Relaxed structures from a DFT study of PtCp adsorbed on Si-terminated PtSi(011) (axes b < a < c)

They can include metastable forms and reference structures, such as a clean host or a free molecule. Learned potentials proposed many of the starting structures, and made any amorphous part.

A slab (C5H5Pt49Si48), relaxed in rev-vdW-DF2 with the first 48 atoms held:
107
Lattice="13.2958 0 0 -5.9615 11.8844 0 0 0 25" pbc="T T F"
Si 6.135 1.099 6
Si 12.101 1.52 6
Si 1.321 4.07 6
Si 7.286 4.491 6
Si -3.494 7.041 6
Si 2.472 7.462 6
Si 4.988 10.012 6
Si -2.342 10.433 6
Pt 3.877 0.831 6.859
Pt 8.06 2.352 6.859
Pt -0.938 3.802 6.859
Pt 3.245 5.323 6.859
Pt 7.544 6.773 6.859
Pt -1.569 8.294 6.859
Pt 2.729 9.744 6.859
Pt 6.912 11.265 6.859
Pt 10.164 0.376 7.21
Pt 1.167 1.826 7.21
Pt 5.35 3.347 7.21
Pt 9.648 4.797 7.21
Pt 0.535 6.318 7.21
Pt 4.834 7.768 7.21
Pt -4.279 9.289 7.21
Pt 0.019 10.739 7.21
Si 7.906 0.108 8.069
Si 10.422 2.658 8.069
Si 3.091 3.079 8.069
Si 5.607 5.629 8.069
Si -1.723 6.051 8.069
Si 0.793 8.601 8.069
Si 6.758 9.022 8.069
Si -4.021 11.572 8.069
Si 4.608 0.151 9.099
Si 7.124 2.701 9.099
Si -0.206 3.122 9.099
Si 2.31 5.672 9.099
Si 8.275 6.093 9.099
Si -2.505 8.643 9.099
Si 3.461 9.065 9.099
Si 5.977 11.615 9.099
Pt 0.567 0.984 9.958
Pt 4.866 2.433 9.958
Pt 9.049 3.955 9.958
Pt 0.051 5.405 9.958
Pt 4.234 6.926 9.958
Pt 8.533 8.376 9.958
Pt -0.58 9.897 9.958
Pt 3.719 11.347 9.958
Pt 6.356 4.925 10.242
Pt -2.671 6.445 10.208
Pt 6.964 0.477 10.286
Pt 11.162 1.954 10.27
Pt 2.143 3.439 10.261
Pt 1.545 7.897 10.292
Pt 5.799 9.399 10.281
Pt -3.28 10.873 10.293
Si -1.92 4.26 11.016
Si 2.858 1.294 11.119
Si 4.125 4.607 11.124
Si 6.475 7.247 11.095
Si -0.684 7.591 11.125
Si 1.704 10.21 11.127
Si 8.945 1.633 11.191
Si 7.788 10.551 11.152
Si 9.157 7.569 12.21
Si -0.43 1.159 12.288
Si 5.578 1.622 12.292
Si 8.026 4.194 12.318
Si 0.732 4.58 12.287
Si 3.202 7.17 12.301
Si -1.539 10.13 12.285
Si 4.387 10.594 12.308
Pt 10.084 5.411 12.775
Pt 1.566 2.388 13.028
Pt 5.684 3.897 13.04
Pt 10.526 0.97 13.143
Pt -1.212 3.337 13.09
Pt 7.107 6.324 13.138
Pt 5.161 8.403 13.109
Pt -3.863 9.823 13.07
Pt 0.434 11.358 13.066
Pt 3.603 0.39 13.188
Pt 3.021 4.866 13.217
Pt 0.891 6.841 13.157
Pt -1.715 7.858 13.25
Pt 2.429 9.341 13.216
Pt 7.896 1.975 13.336
Pt 6.718 10.79 13.27
Si -1.127 5.595 14.116
Si 1.336 0.131 14.153
Si 3.808 2.685 14.167
Si 9.885 3.376 14.171
Si 4.911 6.127 14.165
Si 0.182 9.088 14.191
Si 2.683 11.644 14.205
Si 7.357 8.637 14.273
Pt 9.242 7.312 14.737
C 10.09 4.449 15.831
C -1.783 5.105 15.955
C 9.147 5.632 16.113
H -1.013 4.436 16.366
H 8.107 5.415 16.365
H 9.977 3.757 16.691
C -2.017 6.334 16.723
C 9.925 6.622 16.841
H -1.214 6.959 17.116
H 9.513 7.413 17.468

A slab (C5H5Pt49Si48), relaxed in rev-vdW-DF2 with the first 48 atoms held:
107
Lattice="13.2958 0 0 -5.9615 11.8844 0 0 0 25" pbc="T T F"
Si 6.135 1.099 6
Si 12.101 1.52 6
Si 1.321 4.07 6
Si 7.286 4.491 6
Si -3.494 7.041 6
Si 2.472 7.462 6
Si 4.988 10.012 6
Si -2.342 10.433 6
Pt 3.877 0.831 6.859
Pt 8.06 2.352 6.859
Pt -0.938 3.802 6.859
Pt 3.245 5.323 6.859
Pt 7.544 6.773 6.859
Pt -1.569 8.294 6.859
Pt 2.729 9.744 6.859
Pt 6.912 11.265 6.859
Pt 10.164 0.376 7.21
Pt 1.167 1.826 7.21
Pt 5.35 3.347 7.21
Pt 9.648 4.797 7.21
Pt 0.535 6.318 7.21
Pt 4.834 7.768 7.21
Pt -4.279 9.289 7.21
Pt 0.019 10.739 7.21
Si 7.906 0.108 8.069
Si 10.422 2.658 8.069
Si 3.091 3.079 8.069
Si 5.607 5.629 8.069
Si -1.723 6.051 8.069
Si 0.793 8.601 8.069
Si 6.758 9.022 8.069
Si -4.021 11.572 8.069
Si 4.608 0.151 9.099
Si 7.124 2.701 9.099
Si -0.206 3.122 9.099
Si 2.31 5.672 9.099
Si 8.275 6.093 9.099
Si -2.505 8.643 9.099
Si 3.461 9.065 9.099
Si 5.977 11.615 9.099
Pt 0.567 0.984 9.958
Pt 4.866 2.433 9.958
Pt 9.049 3.955 9.958
Pt 0.051 5.405 9.958
Pt 4.234 6.926 9.958
Pt 8.533 8.376 9.958
Pt -0.58 9.897 9.958
Pt 3.719 11.347 9.958
Pt 5.8 9.38 10.242
Pt 6.952 0.474 10.278
Pt 11.166 1.976 10.262
Pt 2.138 3.438 10.265
Pt 6.361 4.94 10.264
Pt -2.677 6.412 10.259
Pt 1.543 7.908 10.253
Pt -3.258 10.875 10.277
Si 2.849 1.299 11.117
Si 8.93 1.647 11.143
Si -1.963 4.274 11.121
Si 4.13 4.609 11.124
Si 6.545 7.228 11.099
Si -0.691 7.58 11.125
Si 1.685 10.215 11.134
Si 7.8 10.557 11.073
Si -0.397 1.234 12.268
Si 5.551 1.649 12.28
Si 8.076 4.167 12.301
Si 0.738 4.606 12.282
Si 3.221 7.145 12.3
Si 9.228 7.567 12.303
Si -1.573 10.135 12.301
Si 4.362 10.518 12.265
Pt 5.26 8.323 12.945
Pt 10.581 0.99 12.95
Pt 5.755 3.943 13.037
Pt 0.888 6.898 13.027
Pt 1.567 2.424 13.057
Pt 10.051 5.38 13.06
Pt -3.9 9.855 13.088
Pt 0.384 11.359 13.098
Pt 3.594 0.428 13.188
Pt -1.201 3.403 13.195
Pt 3.034 4.854 13.213
Pt 7.295 6.36 13.21
Pt -1.781 7.844 13.225
Pt 2.375 9.287 13.188
Pt 6.74 10.815 13.156
Pt 7.85 1.884 13.265
Si 1.321 0.166 14.127
Si 9.822 3.086 14.127
Si 4.99 6.114 14.088
Si 3.845 2.716 14.191
Si -0.982 5.684 14.185
Si 7.435 8.683 14.161
Si 0.151 9.09 14.171
Si 2.557 11.648 14.287
Pt 4.534 10.527 14.805
C 7.073 8.91 16.092
C 6.21 10.137 16.329
H 6.658 11.11 16.527
H 6.533 6.746 16.556
C 6.211 7.787 16.554
H 8.059 8.972 16.583
C 4.95 9.703 16.832
C 4.982 8.246 16.92
H 4.145 7.633 17.252
H 4.29 10.313 17.449

A slab (C5H5Pt49Si48), relaxed in rev-vdW-DF2 with the first 48 atoms held:
107
Lattice="13.2958 0 0 -5.9615 11.8844 0 0 0 25" pbc="T T F"
Si 6.135 1.099 6
Si 12.101 1.52 6
Si 1.321 4.07 6
Si 7.286 4.491 6
Si -3.494 7.041 6
Si 2.472 7.462 6
Si 4.988 10.012 6
Si -2.342 10.433 6
Pt 3.877 0.831 6.859
Pt 8.06 2.352 6.859
Pt -0.938 3.802 6.859
Pt 3.245 5.323 6.859
Pt 7.544 6.773 6.859
Pt -1.569 8.294 6.859
Pt 2.729 9.744 6.859
Pt 6.912 11.265 6.859
Pt 10.164 0.376 7.21
Pt 1.167 1.826 7.21
Pt 5.35 3.347 7.21
Pt 9.648 4.797 7.21
Pt 0.535 6.318 7.21
Pt 4.834 7.768 7.21
Pt -4.279 9.289 7.21
Pt 0.019 10.739 7.21
Si 7.906 0.108 8.069
Si 10.422 2.658 8.069
Si 3.091 3.079 8.069
Si 5.607 5.629 8.069
Si -1.723 6.051 8.069
Si 0.793 8.601 8.069
Si 6.758 9.022 8.069
Si -4.021 11.572 8.069
Si 4.608 0.151 9.099
Si 7.124 2.701 9.099
Si -0.206 3.122 9.099
Si 2.31 5.672 9.099
Si 8.275 6.093 9.099
Si -2.505 8.643 9.099
Si 3.461 9.065 9.099
Si 5.977 11.615 9.099
Pt 0.567 0.984 9.958
Pt 4.866 2.433 9.958
Pt 9.049 3.955 9.958
Pt 0.051 5.405 9.958
Pt 4.234 6.926 9.958
Pt 8.533 8.376 9.958
Pt -0.58 9.897 9.958
Pt 3.719 11.347 9.958
Pt 1.526 7.896 10.235
Pt 6.942 0.46 10.283
Pt 11.174 1.961 10.281
Pt 2.138 3.45 10.266
Pt 6.363 4.945 10.267
Pt -2.682 6.411 10.255
Pt 5.816 9.387 10.266
Pt -3.266 10.882 10.264
Si 2.829 1.306 11.124
Si 8.936 1.66 11.099
Si -1.966 4.274 11.125
Si 4.131 4.609 11.126
Si 6.517 7.243 11.129
Si -0.711 7.583 11.117
Si 1.731 10.196 11.069
Si 7.804 10.555 11.135
Si -0.432 1.229 12.301
Si 5.503 1.703 12.274
Si 8.075 4.246 12.284
Si 0.715 4.611 12.29
Si 3.279 7.151 12.283
Si 9.218 7.623 12.3
Si -1.599 10.183 12.282
Si 4.442 10.547 12.27
Pt 1.539 2.443 13.048
Pt 10.055 5.455 13.048
Pt 0.921 6.925 13.022
Pt 0.384 11.437 13.001
Pt 10.531 0.966 13.102
Pt 5.74 3.985 13.053
Pt 5.261 8.363 13.059
Pt 2.491 9.311 13.133
Pt -3.895 9.917 13.073
Pt 3.558 0.467 13.211
Pt 7.845 1.974 13.177
Pt -1.25 3.39 13.207
Pt 3.027 4.88 13.211
Pt 7.276 6.389 13.212
Pt 6.71 10.827 13.224
Pt -1.762 7.888 13.258
Si 0.205 9.11 13.995
Si 2.648 11.646 13.978
Si 1.296 0.203 14.205
Si 3.823 2.744 14.192
Si 9.777 3.197 14.181
Si -0.989 5.686 14.159
Si 4.98 6.123 14.177
Si 7.51 8.675 14.205
Pt 1.239 10.546 15.538
H 5.297 0.514 17.138
C 0.121 11.671 17.326
C 7.474 0.064 17.431
H 7.936 1.046 17.367
H -1.009 9.727 17.409
C -0.058 10.254 17.439
C 1.233 9.653 17.643
C 2.206 10.701 17.623
H 1.431 8.596 17.799
H 3.278 10.581 17.757

A slab (C5H5Pt49Si48), relaxed in rev-vdW-DF2 with the first 48 atoms held:
107
Lattice="13.2958 0 0 -5.9615 11.8844 0 0 0 25" pbc="T T F"
Si 6.135 1.099 6
Si 12.101 1.52 6
Si 1.321 4.07 6
Si 7.286 4.491 6
Si -3.494 7.041 6
Si 2.472 7.462 6
Si 4.988 10.012 6
Si -2.342 10.433 6
Pt 3.877 0.831 6.859
Pt 8.06 2.352 6.859
Pt -0.938 3.802 6.859
Pt 3.245 5.323 6.859
Pt 7.544 6.773 6.859
Pt -1.569 8.294 6.859
Pt 2.729 9.744 6.859
Pt 6.912 11.265 6.859
Pt 10.164 0.376 7.21
Pt 1.167 1.826 7.21
Pt 5.35 3.347 7.21
Pt 9.648 4.797 7.21
Pt 0.535 6.318 7.21
Pt 4.834 7.768 7.21
Pt -4.279 9.289 7.21
Pt 0.019 10.739 7.21
Si 7.906 0.108 8.069
Si 10.422 2.658 8.069
Si 3.091 3.079 8.069
Si 5.607 5.629 8.069
Si -1.723 6.051 8.069
Si 0.793 8.601 8.069
Si 6.758 9.022 8.069
Si -4.021 11.572 8.069
Si 4.608 0.151 9.099
Si 7.124 2.701 9.099
Si -0.206 3.122 9.099
Si 2.31 5.672 9.099
Si 8.275 6.093 9.099
Si -2.505 8.643 9.099
Si 3.461 9.065 9.099
Si 5.977 11.615 9.099
Pt 0.567 0.984 9.958
Pt 4.866 2.433 9.958
Pt 9.049 3.955 9.958
Pt 0.051 5.405 9.958
Pt 4.234 6.926 9.958
Pt 8.533 8.376 9.958
Pt -0.58 9.897 9.958
Pt 3.719 11.347 9.958
Pt 6.956 0.472 10.232
Pt 1.552 7.96 10.201
Pt -3.264 10.869 10.247
Pt 11.17 1.972 10.269
Pt 2.139 3.42 10.262
Pt 6.37 4.938 10.28
Pt -2.695 6.411 10.274
Pt 5.81 9.377 10.282
Si 2.858 1.269 11.112
Si 8.934 1.639 11.117
Si -1.989 4.273 11.146
Si 4.13 4.601 11.113
Si 6.541 7.238 11.133
Si -0.782 7.683 11.093
Si 7.813 10.543 11.125
Si 1.67 10.221 11.171
Si 0.709 4.476 12.227
Si 3.264 7.157 12.237
Si -0.465 1.175 12.287
Si 5.513 1.693 12.291
Si 8.061 4.232 12.302
Si 9.253 7.551 12.317
Si 4.346 10.512 12.306
Si -1.489 10.064 12.485
Pt 0.919 6.823 12.605
Pt 10.504 0.946 13.041
Pt 1.538 2.348 13.039
Pt -3.869 9.864 13.037
Pt 0.398 11.442 12.961
Pt 5.717 3.972 13.123
Pt 10.061 5.365 13.116
Pt 5.182 8.326 13.087
Pt 3.581 0.41 13.2
Pt 7.845 1.972 13.202
Pt -1.227 3.362 13.215
Pt 2.999 4.841 13.19
Pt 7.262 6.384 13.241
Pt 6.669 10.759 13.19
Pt -1.713 7.778 13.298
Pt 2.35 9.323 13.264
Si 2.563 11.618 14.081
Si 1.29 0.108 14.15
Si 3.815 2.704 14.169
Si 9.792 3.134 14.172
Si 4.934 6.094 14.161
Si 7.507 8.645 14.157
Si -0.878 5.64 14.29
Si 0.486 8.218 14.546
Pt 1.287 6.073 15.261
C 4.464 6.216 16.038
C 3.144 6.899 16.306
H 3.066 7.985 16.256
H 5.298 6.808 16.47
H 5.069 4.114 16.698
C 4.306 4.891 16.716
C 2.353 6.066 17.156
C 3.097 4.811 17.331
H 2.724 3.953 17.889
H 1.632 6.431 17.889

A slab (C5H5Pt49Si48), relaxed in rev-vdW-DF2 with the first 48 atoms held:
107
Lattice="13.2958 0 0 -5.9615 11.8844 0 0 0 25" pbc="T T F"
Si 6.135 1.099 6
Si 12.101 1.52 6
Si 1.321 4.07 6
Si 7.286 4.491 6
Si -3.494 7.041 6
Si 2.472 7.462 6
Si 4.988 10.012 6
Si -2.342 10.433 6
Pt 3.877 0.831 6.859
Pt 8.06 2.352 6.859
Pt -0.938 3.802 6.859
Pt 3.245 5.323 6.859
Pt 7.544 6.773 6.859
Pt -1.569 8.294 6.859
Pt 2.729 9.744 6.859
Pt 6.912 11.265 6.859
Pt 10.164 0.376 7.21
Pt 1.167 1.826 7.21
Pt 5.35 3.347 7.21
Pt 9.648 4.797 7.21
Pt 0.535 6.318 7.21
Pt 4.834 7.768 7.21
Pt -4.279 9.289 7.21
Pt 0.019 10.739 7.21
Si 7.906 0.108 8.069
Si 10.422 2.658 8.069
Si 3.091 3.079 8.069
Si 5.607 5.629 8.069
Si -1.723 6.051 8.069
Si 0.793 8.601 8.069
Si 6.758 9.022 8.069
Si -4.021 11.572 8.069
Si 4.608 0.151 9.099
Si 7.124 2.701 9.099
Si -0.206 3.122 9.099
Si 2.31 5.672 9.099
Si 8.275 6.093 9.099
Si -2.505 8.643 9.099
Si 3.461 9.065 9.099
Si 5.977 11.615 9.099
Pt 0.567 0.984 9.958
Pt 4.866 2.433 9.958
Pt 9.049 3.955 9.958
Pt 0.051 5.405 9.958
Pt 4.234 6.926 9.958
Pt 8.533 8.376 9.958
Pt -0.58 9.897 9.958
Pt 3.719 11.347 9.958
Pt 11.164 1.951 10.248
Pt 2.161 3.443 10.244
Pt 6.954 0.474 10.266
Pt 6.366 4.935 10.262
Pt -2.696 6.44 10.273
Pt 1.535 7.906 10.29
Pt 5.808 9.383 10.264
Pt -3.273 10.874 10.275
Si -1.983 4.284 10.998
Si 2.885 1.279 11.118
Si 8.939 1.636 11.136
Si 4.133 4.621 11.118
Si 6.516 7.24 11.122
Si -0.697 7.591 11.146
Si 1.693 10.215 11.126
Si 7.792 10.555 11.156
Si 0.709 4.615 12.247
Si -0.422 1.182 12.304
Si 5.528 1.638 12.301
Si 8.033 4.202 12.284
Si 3.216 7.178 12.283
Si 9.217 7.592 12.303
Si -1.58 10.116 12.299
Si 4.383 10.541 12.297
Pt 1.622 2.474 12.881
Pt 10.512 0.956 13.047
Pt -1.311 3.384 13.024
Pt 5.711 3.959 13.044
Pt 5.21 8.367 13.037
Pt 9.999 5.404 13.086
Pt 0.882 6.861 13.125
Pt -3.891 9.881 13.095
Pt 0.389 11.337 13.056
Pt 7.823 1.906 13.223
Pt 3.041 4.921 13.209
Pt 7.25 6.381 13.211
Pt 2.405 9.316 13.202
Pt 3.582 0.41 13.25
Pt -1.766 7.829 13.263
Pt 6.696 10.807 13.254
Si 3.793 2.721 14.119
Si 9.771 3.167 14.115
Si -1.026 5.569 14.129
Si 4.974 6.133 14.177
Si 7.481 8.663 14.182
Si 0.142 9.081 14.189
Si 2.649 11.618 14.177
Si 1.383 0.116 14.307
Pt -0.194 1.751 14.894
C -0.785 4.829 15.932
C 0.108 3.596 16.107
H 1.192 3.72 16.119
H -0.331 5.664 16.506
C -2.074 4.396 16.564
H 10.335 5.026 16.608
C -0.604 2.633 16.89
C 11.343 3.146 17.095
H -0.141 1.91 17.563
H 10.556 2.605 17.621
